Relaxed structures: Pa-3 PtP2(110) on C2/c ZrMo2O8(001)

2 cells of PtP2(110) on 2 of ZrMo2O8(001), with [1-10] along [010]; the film is strained by +0.5% and −2.8% in the plane and +1.2% along its normal. The learned potential PET-MAD placed the film on the substrate, for up to three pairs of terminations. DFT then relaxed up to 6 Å on each side of the interface, with the rest of the substrate held and the rest of the film rigid, and the same atoms of each slab alone.

The interface (24 Mo, 96 O, 88 P, 44 Pt and 12 Zr atoms), relaxed in r2SCAN+rVV10:
264
Lattice="-4.4336 6.481 0 -9.4739 -6.481 0 0 0 56" pbc="T T F"
O -9.433 0.001 7.155
O -2.479 0.001 7.155
O -9.348 -5.004 7.324
O -6.828 1.477 7.324
O -7.903 -2.4 7.941
O -5.383 4.081 7.941
O -10.571 -2.638 8.107
O -12.391 -0.728 8.126
O -5.437 -0.728 8.126
O -8.051 3.843 8.107
Mo -9.189 -3.576 8.423
Zr -7.484 -0.339 8.392
Zr -0.531 -0.339 8.392
Mo -10.7 -0.066 8.402
Mo -3.746 -0.066 8.402
Mo -6.668 2.905 8.423
O -11.105 1.538 8.78
O -4.151 1.538 8.78
O -9.823 -5.156 9.641
O -9.337 -0.54 9.594
O -2.384 -0.54 9.594
O -7.303 1.325 9.641
O -9.028 -3.113 10.375
O -7.055 -1.191 10.413
O -6.508 3.368 10.375
O -4.535 5.29 10.413
O -5.496 -3.438 11.011
O -2.976 3.043 11.011
O -11.223 -1.02 11.201
O -4.269 -1.019 11.201
Mo -9.787 -4.66 11.532
Mo -7.267 1.822 11.532
Mo -5.784 -1.879 11.569
Zr -9.119 -1.351 11.563
Zr -2.165 -1.351 11.563
Mo -3.264 4.602 11.569
O -8.637 0.741 11.829
O -1.683 0.741 11.829
O -8.481 -5.537 12.13
O -5.96 0.944 12.13
O -9.962 -3.148 12.618
O -7.441 3.333 12.618
O -7.47 -1.929 12.731
O -4.949 4.552 12.731
O -12.239 -2.04 13.507
O -5.286 -2.04 13.507
O -9.747 -0.821 13.62
O -2.794 -0.821 13.62
O -11.22 1.522 14.169
O -4.266 1.522 14.169
O -8.529 1.754 14.441
O -1.575 1.754 14.441
Mo -6.989 -2.117 14.647
Mo -4.469 4.364 14.647
Zr -10.587 -2.677 14.696
Mo -9.892 0.654 14.745
Mo -2.939 0.654 14.745
Zr -8.066 3.804 14.696
O -8.508 -2.989 14.952
O -5.988 3.492 14.952
O -7.318 -0.565 15.223
O -4.797 5.916 15.223
O -5.667 -2.787 15.773
O -3.147 3.694 15.773
O -10.582 -0.906 15.886
O -3.628 -0.906 15.886
O -9.893 1.17 16.661
O -2.94 1.17 16.661
O -10.375 -3.43 16.774
O -7.855 3.051 16.774
O -8.724 -5.652 17.323
O -6.204 0.829 17.323
O -7.533 -3.228 17.595
O -5.013 3.253 17.595
Mo -10.583 -0.39 17.801
Mo -3.629 -0.39 17.801
Mo -9.052 -4.1 17.899
Zr -5.455 -3.54 17.85
Mo -6.532 2.381 17.899
Zr -2.935 2.941 17.85
O -11.946 -1.49 18.106
O -4.992 -1.49 18.106
O -9.256 -1.258 18.377
O -2.302 -1.258 18.377
O -10.728 1.085 18.927
O -3.774 1.085 18.927
O -10.756 -4.177 19.04
O -8.236 2.304 19.04
O -8.572 -4.288 19.815
O -6.052 2.193 19.815
O -6.08 -3.069 19.928
O -3.56 3.412 19.928
O -7.609 -0.758 20.441
O -4.994 5.843 20.362
O -11.773 -0.537 20.733
O -4.931 -0.484 20.816
Mo -10.28 -4.37 20.941
Mo -7.774 2.174 20.948
Zr -11.341 1.49 20.988
Zr -4.417 1.557 21.029
Mo -3.735 4.911 20.987
Mo -6.295 -1.601 21.054
O -9.28 1.293 21.312
O -2.351 1.278 21.285
O -10.52 -2.831 21.574
O -8.043 3.721 21.566
O -8.927 -5.081 22.025
O -6.524 1.424 22.083
O -4.573 3.387 22.118
O -6.955 -3.209 22.168
O -3.708 5.387 22.869
O -6.455 -1.067 23.024
O -11.11 0.73 23.195
O -4.299 0.875 23.152
Zr -8.842 -5.809 24.025
Mo -6.991 -2.731 24.022
O -1.427 1.083 23.986
Mo -4.591 3.927 24.035
Zr -6.303 0.806 24.131
O -6.046 2.927 24.313
O -8.464 -3.662 24.372
O -8.347 0.933 24.49
Mo -3.084 0.645 24.585
O -5.71 -3.633 24.693
Mo -10.093 0.409 24.729
O -3.301 2.992 24.668
O -9.89 -1.255 24.877
O -2.97 -1.011 24.865
O -4.664 5.421 25.024
O -7.007 -1.291 25.432
O -11.938 0.475 25.526
O -4.906 0.738 25.599
P -2.02 1.59 26.794
P -6.669 -1.518 26.974
P -10.095 1.027 27.419
P -5.36 4.207 27.512
P -5.448 -3.278 27.643
Pt -10.08 -3.132 27.657
P -0.763 -0.058 27.725
Pt -5.258 0.162 27.681
Pt -12.364 0.547 27.651
Pt -7.602 3.726 27.744
P -8.326 -1.731 28.36
P -3.508 1.564 28.428
P -11.739 -1.65 28.526
P -6.988 1.605 28.552
Pt -8.837 0.385 29.489
Pt -4.105 3.649 29.537
P -7.987 -4.847 29.636
P -10.022 -4.149 29.71
Pt -6.623 -2.877 29.684
P -3.221 -1.556 29.664
P -5.263 -0.896 29.697
Pt -1.884 0.384 29.758
P -10.698 -0.903 30.383
P -5.95 2.341 30.402
P -9.402 2.326 30.766
P -4.66 5.572 30.791
P -7.732 -0.153 31.612
Pt -12.305 0.356 31.647
P -2.983 3.104 31.64
Pt -7.571 3.594 31.644
Pt -10.11 -2.852 31.664
P -7.784 -2.318 31.67
Pt -5.383 0.39 31.66
P -3.054 0.943 31.713
P -10.474 1.63 32.539
P -5.737 4.87 32.539
P -9.52 -4.85 32.82
P -4.783 -1.609 32.82
Pt -6.626 -2.871 33.703
P -10.196 -1.616 33.702
P -12.225 -0.883 33.703
Pt -8.841 0.369 33.703
Pt -1.889 0.369 33.703
P -5.459 1.625 33.702
P -7.488 2.358 33.703
Pt -4.104 3.61 33.703
P -8.472 -4.13 34.582
P -3.735 -0.89 34.582
P -7.209 -0.89 34.866
P -2.472 2.351 34.866
P -5.489 -3.412 35.745
Pt -10.104 -2.871 35.745
P -0.752 -0.172 35.745
Pt -12.318 0.372 35.744
Pt -5.367 0.37 35.745
P -9.977 0.91 35.746
Pt -7.581 3.612 35.744
P -5.24 4.15 35.746
P -8.257 -1.61 36.627
P -3.521 1.63 36.627
P -11.737 -1.609 36.908
P -7 1.631 36.908
P -7.98 -4.856 37.789
P -10.008 -4.123 37.79
Pt -6.625 -2.871 37.79
P -3.243 -1.616 37.789
P -5.271 -0.883 37.79
Pt -8.842 0.369 37.79
Pt -1.888 0.369 37.79
Pt -4.106 3.61 37.79
P -10.688 -0.89 38.669
P -5.951 2.351 38.669
P -9.426 2.351 38.953
P -4.689 5.591 38.953
Pt -10.101 -2.869 39.831
P -7.76 -2.331 39.833
P -7.706 -0.172 39.832
Pt -12.32 0.37 39.832
Pt -5.364 0.372 39.831
P -3.023 0.91 39.833
P -2.969 3.069 39.832
Pt -7.583 3.61 39.832
P -10.474 1.63 40.714
P -5.737 4.87 40.714
P -9.52 -4.85 40.995
P -4.783 -1.609 40.995
Pt -6.626 -2.871 41.877
P -10.196 -1.616 41.876
P -12.225 -0.883 41.877
Pt -8.841 0.369 41.877
Pt -1.889 0.369 41.877
P -5.459 1.625 41.876
P -7.488 2.358 41.877
Pt -4.104 3.61 41.877
P -8.472 -4.13 42.756
P -3.735 -0.89 42.756
P -7.209 -0.89 43.04
P -2.472 2.351 43.04
P -5.453 -3.442 43.876
Pt -10.113 -2.857 43.93
P -0.717 -0.202 43.876
Pt -12.305 0.352 43.905
Pt -5.376 0.384 43.93
P -9.956 0.885 43.949
Pt -7.568 3.593 43.905
P -5.218 4.126 43.949
P -8.279 -1.579 44.801
P -3.542 1.661 44.801
P -11.74 -1.599 45.184
P -7.003 1.641 45.184
P -7.971 -4.81 45.846
Pt -6.611 -2.873 45.825
P -3.234 -1.57 45.846
Pt -1.874 0.368 45.825
P -10.019 -4.174 45.915
P -5.282 -0.934 45.915
Pt -8.848 0.348 46.073
Pt -4.111 3.588 46.073
P -10.712 -0.851 47.019
P -5.975 2.389 47.019
P -9.444 2.431 47.233
P -4.707 5.672 47.233
Pt -10.081 -2.976 47.834
Pt -5.344 0.264 47.834
P -7.769 -2.489 47.882
Pt -12.364 0.616 47.86
P -3.032 0.752 47.882
Pt -7.627 3.856 47.86
P -7.588 -0.284 48.112
P -2.851 2.957 48.112
P -6.581 -4.164 48.851
P -1.844 -0.924 48.851

The strained slab of Pa-3 PtP2(110) alone (88 P and 44 Pt atoms), relaxed in r2SCAN+rVV10:
132
Lattice="-4.4336 6.481 0 -9.4739 -6.481 0 0 0 35.84" pbc="T T F"
P -6.766 -1.604 6.831
P -2.029 1.636 6.831
P -10.167 0.963 7.574
P -5.43 4.204 7.574
P -5.56 -3.301 7.804
P -0.823 -0.06 7.804
Pt -10.089 -3.165 7.869
Pt -5.351 0.076 7.869
Pt -12.409 0.439 7.889
Pt -7.671 3.68 7.889
P -8.27 -1.72 8.497
P -3.533 1.521 8.497
P -11.778 -1.69 8.678
P -7.041 1.551 8.678
Pt -8.883 0.363 9.639
Pt -4.146 3.603 9.639
P -7.984 -4.835 9.786
P -3.247 -1.594 9.786
P -10.026 -4.201 9.864
Pt -6.658 -2.892 9.863
P -5.289 -0.96 9.864
Pt -1.921 0.349 9.863
P -10.723 -0.935 10.514
P -5.986 2.306 10.514
P -9.436 2.291 10.909
P -4.699 5.531 10.909
Pt -10.145 -2.881 11.796
P -7.82 -2.333 11.834
P -7.763 -0.174 11.756
Pt -12.339 0.318 11.779
Pt -5.408 0.36 11.796
P -3.083 0.908 11.834
P -3.026 3.066 11.756
Pt -7.602 3.558 11.779
P -10.507 1.598 12.674
P -5.77 4.838 12.674
P -9.553 -4.882 12.955
P -4.816 -1.641 12.955
Pt -6.658 -2.903 13.837
P -10.229 -1.648 13.836
P -12.257 -0.915 13.837
Pt -8.874 0.337 13.837
Pt -1.921 0.337 13.837
P -5.492 1.593 13.836
P -7.52 2.326 13.837
Pt -4.137 3.578 13.837
P -8.504 -4.163 14.716
P -3.767 -0.922 14.716
P -7.242 -0.922 15
P -2.505 2.319 15
P -5.521 -3.444 15.88
Pt -10.136 -2.903 15.88
P -0.784 -0.204 15.88
Pt -12.35 0.339 15.879
Pt -5.399 0.338 15.88
P -10.01 0.878 15.881
Pt -7.613 3.58 15.879
P -5.273 4.118 15.881
P -8.29 -1.643 16.761
P -3.553 1.598 16.761
P -11.769 -1.641 17.042
P -7.032 1.599 17.042
P -8.012 -4.888 17.923
P -10.041 -4.155 17.924
Pt -6.657 -2.903 17.924
P -3.275 -1.648 17.923
P -5.304 -0.915 17.924
Pt -8.875 0.337 17.924
Pt -1.92 0.337 17.924
Pt -4.138 3.578 17.924
P -10.721 -0.922 18.803
P -5.984 2.318 18.803
P -9.459 2.319 19.087
P -4.722 5.559 19.087
Pt -10.133 -2.901 19.966
P -7.793 -2.363 19.968
P -7.738 -0.204 19.967
Pt -12.353 0.338 19.967
Pt -5.397 0.339 19.966
P -3.056 0.878 19.968
P -3.001 3.037 19.967
Pt -7.616 3.578 19.967
P -10.507 1.598 20.848
P -5.77 4.838 20.848
P -9.553 -4.882 21.129
P -4.816 -1.641 21.129
Pt -6.658 -2.903 22.012
P -10.229 -1.648 22.011
P -12.257 -0.915 22.011
Pt -8.874 0.337 22.012
Pt -1.921 0.337 22.012
P -5.492 1.593 22.011
P -7.52 2.326 22.011
Pt -4.137 3.578 22.012
P -8.504 -4.163 22.89
P -3.767 -0.922 22.89
P -7.242 -0.922 23.175
P -2.505 2.319 23.175
P -5.486 -3.474 24.01
P -0.749 -0.234 24.01
Pt -12.338 0.32 24.04
Pt -7.601 3.56 24.04
Pt -10.146 -2.889 24.064
Pt -5.409 0.351 24.064
P -9.988 0.853 24.083
P -5.251 4.094 24.083
P -8.311 -1.611 24.935
P -3.575 1.629 24.935
P -11.773 -1.631 25.319
P -7.036 1.609 25.319
P -8.003 -4.842 25.981
P -10.052 -4.206 26.05
Pt -6.644 -2.905 25.96
P -3.266 -1.602 25.981
P -5.315 -0.966 26.05
Pt -1.907 0.336 25.96
Pt -8.88 0.316 26.207
Pt -4.144 3.556 26.207
P -10.745 -0.883 27.153
P -6.008 2.357 27.153
P -9.476 2.399 27.368
P -4.739 5.64 27.368
Pt -10.113 -3.008 27.969
P -7.801 -2.521 28.016
Pt -5.376 0.232 27.969
Pt -12.397 0.584 27.994
P -3.064 0.719 28.016
Pt -7.66 3.824 27.994
P -7.621 -0.316 28.247
P -2.884 2.925 28.247
P -6.614 -4.196 28.986
P -1.877 -0.956 28.986
